Relaxed structures: Pn-3m SiC2N4(110) on F-43m BAs(110)

1 cell of SiC2N4(110) on 4 of BAs(110), with [001] along [1-10]; the film is strained by +1.8% and +1.8% in the plane and −2.4% along its normal. The learned potential PET-MAD placed the film on the substrate, for up to three pairs of terminations. DFT then relaxed up to 6 Å on each side of the interface, with the rest of the substrate held and the rest of the film rigid, and the same atoms of each slab alone.

The interface (56 As, 56 B, 16 C, 32 N and 8 Si atoms), relaxed in r2SCAN+rVV10:
168
Lattice="6.7606 0 0 0 9.5609 0 0 0 53.76" pbc="T T F"
As 3.377 1.116 6.942
As 6.757 1.116 6.942
As 3.377 5.897 6.942
As 6.757 5.897 6.942
B 1.687 2.119 7.469
B 5.068 2.119 7.469
B 1.687 6.899 7.469
B 5.068 6.899 7.469
As 1.69 3.611 8.783
As 5.07 3.611 8.783
B 3.379 4.776 8.768
B 6.76 4.776 8.768
As 1.69 8.392 8.783
As 5.07 8.392 8.783
B 3.379 9.556 8.768
B 6.76 9.556 8.768
As 0.003 1.188 10.469
As 3.383 1.188 10.469
B 1.693 2.383 10.486
B 5.073 2.383 10.486
As 0.003 5.969 10.469
As 3.383 5.969 10.469
B 1.693 7.164 10.486
B 5.073 7.164 10.486
B 0 0 12.162
B 3.38 0 12.162
As 1.69 3.585 12.162
As 5.07 3.585 12.162
B 0 4.78 12.162
B 3.38 4.78 12.162
As 1.69 8.366 12.162
As 5.07 8.366 12.162
As 0 1.195 13.852
As 3.38 1.195 13.852
B 1.69 2.39 13.852
B 5.07 2.39 13.852
As 0 5.976 13.852
As 3.38 5.976 13.852
B 1.69 7.171 13.852
B 5.07 7.171 13.852
B 0 0 15.542
B 3.38 0 15.542
As 1.69 3.585 15.542
As 5.07 3.585 15.542
B 0 4.78 15.542
B 3.38 4.78 15.542
As 1.69 8.366 15.542
As 5.07 8.366 15.542
As 0 1.195 17.232
As 3.38 1.195 17.232
B 1.69 2.39 17.232
B 5.07 2.39 17.232
As 0 5.976 17.232
As 3.38 5.976 17.232
B 1.69 7.171 17.232
B 5.07 7.171 17.232
B 0 0 18.922
B 3.38 0 18.922
As 1.69 3.585 18.922
As 5.07 3.585 18.922
B 0 4.78 18.922
B 3.38 4.78 18.922
As 1.69 8.366 18.922
As 5.07 8.366 18.922
As 0 1.195 20.612
As 3.38 1.195 20.612
B 1.69 2.39 20.612
B 5.07 2.39 20.612
As 0 5.976 20.612
As 3.38 5.976 20.612
B 1.69 7.171 20.612
B 5.07 7.171 20.612
B 0 0 22.302
B 3.38 0 22.302
As 1.69 3.585 22.302
As 5.07 3.585 22.302
B 0 4.78 22.302
B 3.38 4.78 22.302
As 1.69 8.366 22.302
As 5.07 8.366 22.302
As 0 1.195 23.993
As 3.38 1.195 23.993
B 1.69 2.39 23.993
B 5.07 2.39 23.993
As 0 5.976 23.993
As 3.38 5.976 23.993
B 1.69 7.171 23.993
B 5.07 7.171 23.993
B 3.374 0.003 25.681
As 1.69 3.576 25.683
As 5.068 3.571 25.696
B 3.378 4.77 25.674
B 6.754 4.767 25.665
As 1.688 8.369 25.684
As 5.059 8.372 25.694
B 6.757 9.547 25.663
As 6.75 6.019 27.348
As 0.008 1.201 27.366
As 3.378 1.17 27.382
B 1.701 2.362 27.351
B 5.057 2.365 27.384
As 3.352 6.011 27.377
B 1.665 7.202 27.381
B 5.055 7.16 27.391
B 6.72 4.518 28.632
B 3.352 4.497 28.669
B 0.088 9.29 28.731
As 1.637 3.521 29.124
As 5.076 8.378 29.117
B 3.337 9.554 29.104
As 5.054 3.518 29.195
As 1.703 8.224 29.245
N 3.373 0.775 30.329
C 3.008 1.607 31.097
Si 5.362 7.688 31.421
N 6.159 6.212 31.489
N 2.737 2.488 31.901
C 6.737 5.241 31.922
N 6.296 8.925 32.103
N 0.562 4.266 32.298
N 3.9 7.588 32.285
C 6.641 0.485 32.399
N 0.222 1.584 32.758
Si 1.348 2.854 32.781
C 3.416 7.791 33.382
N 1.978 3.142 34.353
C 3.19 3.196 34.472
N 2.91 7.984 34.456
N 4.394 3.263 34.561
C 0.337 0.822 35.873
N 6.329 1.749 35.869
Si 5.461 3.211 35.872
N 6.35 4.659 35.88
C 0.331 5.606 35.872
N 1.081 6.547 35.871
Si 1.975 7.992 35.873
N 1.096 9.446 35.876
N 4.484 3.21 37.236
N 2.941 7.989 37.244
C 3.713 3.21 38.161
C 3.715 7.989 38.162
N 2.944 3.212 39.083
N 4.497 7.994 39.078
N 6.329 6.529 40.449
C 0.331 0.826 40.452
N 1.081 1.766 40.452
Si 1.975 3.212 40.453
N 1.096 4.665 40.456
C 0.337 5.603 40.453
Si 5.461 7.992 40.452
N 6.35 9.44 40.46
N 2.941 3.209 41.824
N 4.484 7.99 41.816
C 3.382 7.784 42.247
C 3.862 3.477 42.515
N 2.271 7.564 42.676
N 4.802 3.832 43.236
N 5.902 1.315 43.824
Si 6.023 2.942 43.907
C 6.613 0.309 44.03
N 0.417 8.851 44.187
Si 1.649 7.652 44.27
N 0.797 6.15 44.474
N 0.514 3.739 44.625
C 0.64 4.988 44.556
N 2.732 7.981 45.418
C 3.704 7.579 46.114
N 4.622 7.198 46.775

The strained slab of Pn-3m SiC2N4(110) alone (16 C, 32 N and 8 Si atoms), relaxed in r2SCAN+rVV10:
56
Lattice="6.7606 0 0 0 9.5609 0 0 0 28.8" pbc="T T F"
N 2.8 0.96 6.616
N 4.189 8.467 6.593
C 3.492 9.49 6.626
N 0.753 3.639 6.679
C 0.083 4.678 6.705
N 6.17 5.718 6.695
Si 1.585 2.142 7.276
Si 5.387 7.232 7.257
N 0.285 1.097 7.622
N 6.709 8.257 7.582
C 0.117 9.458 7.582
N 4.558 6.696 8.637
N 2.337 2.753 8.654
C 3.367 2.858 9.279
C 3.679 7.234 9.286
N 4.374 3.026 9.911
N 2.812 7.772 9.919
C 0.201 0.607 11.302
N 6.192 1.534 11.298
Si 5.325 2.996 11.3
N 6.214 4.444 11.308
C 0.194 5.391 11.3
N 0.945 6.332 11.3
Si 1.838 7.777 11.301
N 0.959 9.231 11.304
N 4.347 2.995 12.665
N 2.804 7.775 12.673
C 3.576 2.995 13.59
C 3.578 7.774 13.59
N 2.807 2.998 14.512
N 4.36 7.78 14.507
C 0.194 0.611 15.88
N 0.945 1.552 15.88
Si 1.838 2.997 15.881
N 0.959 4.45 15.884
C 0.201 5.388 15.882
N 6.192 6.314 15.878
Si 5.325 7.777 15.88
N 6.214 9.225 15.888
N 4.347 7.776 17.245
N 2.804 2.994 17.253
C 3.245 7.569 17.675
C 3.726 3.262 17.943
N 2.134 7.349 18.104
N 4.666 3.618 18.665
N 5.765 1.101 19.253
Si 5.886 2.727 19.335
C 6.476 0.094 19.459
N 0.28 8.636 19.616
Si 1.512 7.438 19.698
N 0.66 5.936 19.902
C 0.503 4.774 19.985
N 0.378 3.524 20.054
N 2.596 7.767 20.847
C 3.568 7.365 21.542
N 4.485 6.984 22.204
